Relaxed structures: P3121 Te(10-10) on P42/mnm FeF2(101)

1 cell of Te(10-10) on 1 of FeF2(101), with [1-210] along [010]; the film is strained by +3.4% and −4.3% in the plane and +1.4% along its normal. The learned potential PET-MAD placed the film on the substrate, for up to three pairs of terminations. DFT then relaxed up to 6 Å on each side of the interface, with the rest of the substrate held and the rest of the film rigid, and the same atoms of each slab alone.

The interface (F36Fe18Te18), relaxed in r2SCAN+rVV10:
72
Lattice="4.6183 0 0 0 5.6939 0 0 0 60.48" pbc="T T F"
F 1.363 2.624 7.022
F 0.939 5.47 7.023
Fe 2.155 1.055 7.817
Fe 0.147 3.9 7.819
F 3.688 2.197 8.503
F 3.237 5.049 8.504
F 1.393 0.871 9.661
F 0.915 3.713 9.66
Fe 4.576 2.07 10.364
Fe 2.347 4.917 10.362
F 3.708 0.433 11.171
F 3.216 3.282 11.17
F 0.918 2.019 12.178
F 1.391 4.866 12.178
Fe 0 0.301 12.992
Fe 2.309 3.148 12.992
F 3.227 1.429 13.806
F 3.7 4.276 13.806
F 0.918 0.071 14.88
F 1.391 2.918 14.88
Fe 2.309 1.2 15.694
Fe 0 4.047 15.694
F 3.7 2.328 16.507
F 3.227 5.175 16.507
F 1.391 0.97 17.581
F 0.918 3.817 17.581
Fe 0 2.099 18.395
Fe 2.309 4.946 18.395
F 3.7 0.38 19.209
F 3.227 3.227 19.209
F 0.918 1.869 20.282
F 1.391 4.716 20.282
Fe 0 0.15 21.096
Fe 2.309 2.997 21.096
F 3.227 1.279 21.91
F 3.7 4.126 21.91
F 1.391 2.768 22.984
F 0.918 5.615 22.984
Fe 2.309 1.049 23.798
Fe 0 3.896 23.798
F 3.7 2.178 24.611
F 3.227 5.025 24.611
F 1.389 0.943 25.685
F 0.917 3.789 25.682
Fe 0.008 2.081 26.506
Fe 2.305 4.962 26.504
F 3.18 3.219 27.2
F 3.705 0.394 27.333
F 0.926 1.979 28.41
F 1.366 4.808 28.357
Fe 2.391 3.054 29.116
Fe 0.032 0.272 29.294
F 3.684 4.259 29.744
F 3.254 1.465 29.931
Te 1.412 5.556 31.7
Te 4.282 3.646 32.765
Te 1.489 1.833 33.821
Te 3.858 5.566 35.572
Te 2.022 3.67 36.64
Te 3.863 1.779 37.686
Te 1.551 5.566 39.495
Te 4.331 3.67 40.562
Te 1.554 1.779 41.609
Te 3.86 5.566 43.418
Te 2.022 3.67 44.485
Te 3.863 1.779 45.531
Te 1.551 5.566 47.341
Te 4.331 3.67 48.408
Te 1.538 1.771 49.441
Te 3.844 5.504 51.339
Te 2.053 3.628 52.499
Te 3.772 1.681 53.435

The strained slab of P3121 Te(10-10) alone (Te18), relaxed in r2SCAN+rVV10:
18
Lattice="4.6183 0 0 0 5.6939 0 0 0 35.84" pbc="T T F"
Te 1.537 5.678 7.027
Te 4.417 3.741 7.999
Te 1.601 1.858 9.091
Te 3.92 5.605 10.989
Te 2.107 3.703 12.04
Te 3.949 1.811 13.086
Te 1.636 5.598 14.896
Te 4.416 3.703 15.963
Te 1.64 1.811 17.009
Te 3.945 5.598 18.819
Te 2.107 3.703 19.886
Te 3.949 1.811 20.932
Te 1.636 5.598 22.741
Te 4.416 3.703 23.809
Te 1.623 1.804 24.841
Te 3.929 5.537 26.74
Te 2.138 3.66 27.899
Te 3.858 1.714 28.835
